Relaxed structures: Al0.125Ga0.875N/In0.1875Al0.8125N on GaN(10−10)

Each layer is strained to the substrate's lattice, and an alloy is one quasirandom cell.

A superlattice of the two layers (Al30Ga28In6N64), relaxed in r2SCAN:
128
Lattice="10.362 0 0 0 6.364 0 0 0 21.9457" pbc="T T T"
N 5.829 1.589 0.817
N 5.829 4.775 0.817
Ga 3.858 1.607 0.922
Ga 9.067 1.588 0.885
Ga 3.858 4.757 0.922
Ga 9.067 4.776 0.885
N 0.671 1.552 0.961
N 0.671 4.812 0.961
Al 1.29 0 1.841
Ga 6.448 0 1.781
N 8.404 0 1.799
Ga 1.283 3.182 1.839
Ga 6.461 3.182 1.775
N 8.421 3.182 1.797
N 3.207 0 1.854
N 3.24 3.182 1.858
N 0.665 0 3.616
Al 3.867 0 3.641
N 5.769 0 3.616
Ga 9.067 0 3.633
N 5.839 3.182 3.622
Ga 9.054 3.182 3.641
N 0.646 3.182 3.66
Ga 3.886 3.182 3.673
N 3.261 1.553 4.546
Ga 6.462 1.582 4.544
N 3.261 4.811 4.546
Ga 6.462 4.782 4.544
Ga 1.297 1.588 4.552
N 8.418 1.585 4.555
Ga 1.297 4.776 4.552
N 8.418 4.779 4.555
N 0.672 1.63 6.388
Ga 3.874 1.597 6.399
N 5.829 1.593 6.389
Ga 9.068 1.596 6.394
N 0.672 4.734 6.388
Ga 3.874 4.767 6.4
N 5.829 4.771 6.389
Ga 9.068 4.768 6.394
Ga 1.287 0 7.262
N 3.24 0 7.304
Ga 6.474 0 7.308
N 8.43 0 7.31
Al 1.298 3.182 7.27
Ga 6.462 3.182 7.321
N 8.413 3.182 7.318
N 3.206 3.182 7.351
N 0.673 3.182 9.033
N 0.657 0 9.076
Ga 3.877 0 9.136
N 5.832 0 9.15
Al 3.856 3.182 9.147
Ga 9.06 0 9.158
N 5.761 3.182 9.15
Ga 9.073 3.182 9.155
Ga 1.294 1.594 9.974
Ga 1.294 4.77 9.974
N 3.283 1.613 10.071
Ga 6.465 1.599 10.063
N 8.408 1.595 10.082
N 3.283 4.751 10.071
Ga 6.465 4.765 10.063
N 8.408 4.769 10.082
N 0.472 1.572 11.699
N 0.472 4.792 11.699
Al 3.99 1.58 11.84
Al 3.99 4.784 11.84
Al 8.978 1.581 11.885
Al 8.978 4.783 11.885
N 5.892 1.594 11.951
N 5.892 4.77 11.951
N 3.396 3.182 12.592
In 1.326 0 12.778
N 3.481 0 12.797
Al 6.472 0 12.843
N 8.4 0 12.828
In 1.266 3.182 12.755
Al 6.535 3.182 12.814
N 8.448 3.182 12.81
In 3.924 3.182 14.631
Al 3.909 0 14.668
N 5.849 0 14.672
Al 9.026 0 14.652
N 6.061 3.182 14.652
Al 9.018 3.182 14.658
N 0.567 0 14.756
N 0.597 3.182 14.768
Al 6.53 1.577 15.546
N 8.417 1.58 15.536
Al 6.53 4.787 15.546
N 8.417 4.784 15.536
N 3.164 1.469 15.615
Al 1.223 1.574 15.571
Al 1.223 4.79 15.571
N 3.164 4.895 15.615
N 0.483 1.608 17.259
Al 3.975 1.58 17.335
N 0.483 4.756 17.259
Al 3.975 4.784 17.335
N 5.898 1.588 17.351
Al 8.983 1.598 17.358
N 5.898 4.776 17.351
Al 8.983 4.766 17.358
N 3.409 0 18.137
In 1.275 0 18.316
Al 6.523 0 18.254
N 8.437 0 18.276
In 1.324 3.182 18.337
N 3.485 3.182 18.267
Al 6.463 3.182 18.277
N 8.391 3.182 18.289
N 6.065 0 20.095
Al 9.006 0 20.121
Al 3.917 3.182 20.131
N 5.85 3.182 20.111
Al 9.013 3.182 20.112
In 3.936 0 20.166
N 0.572 0 20.332
N 0.539 3.182 20.321
Al 6.519 1.607 20.994
N 8.411 1.602 20.977
Al 6.519 4.757 20.994
N 8.411 4.762 20.977
Al 1.224 1.609 21.119
N 3.13 1.735 21.054
N 3.13 4.629 21.054
Al 1.224 4.755 21.119
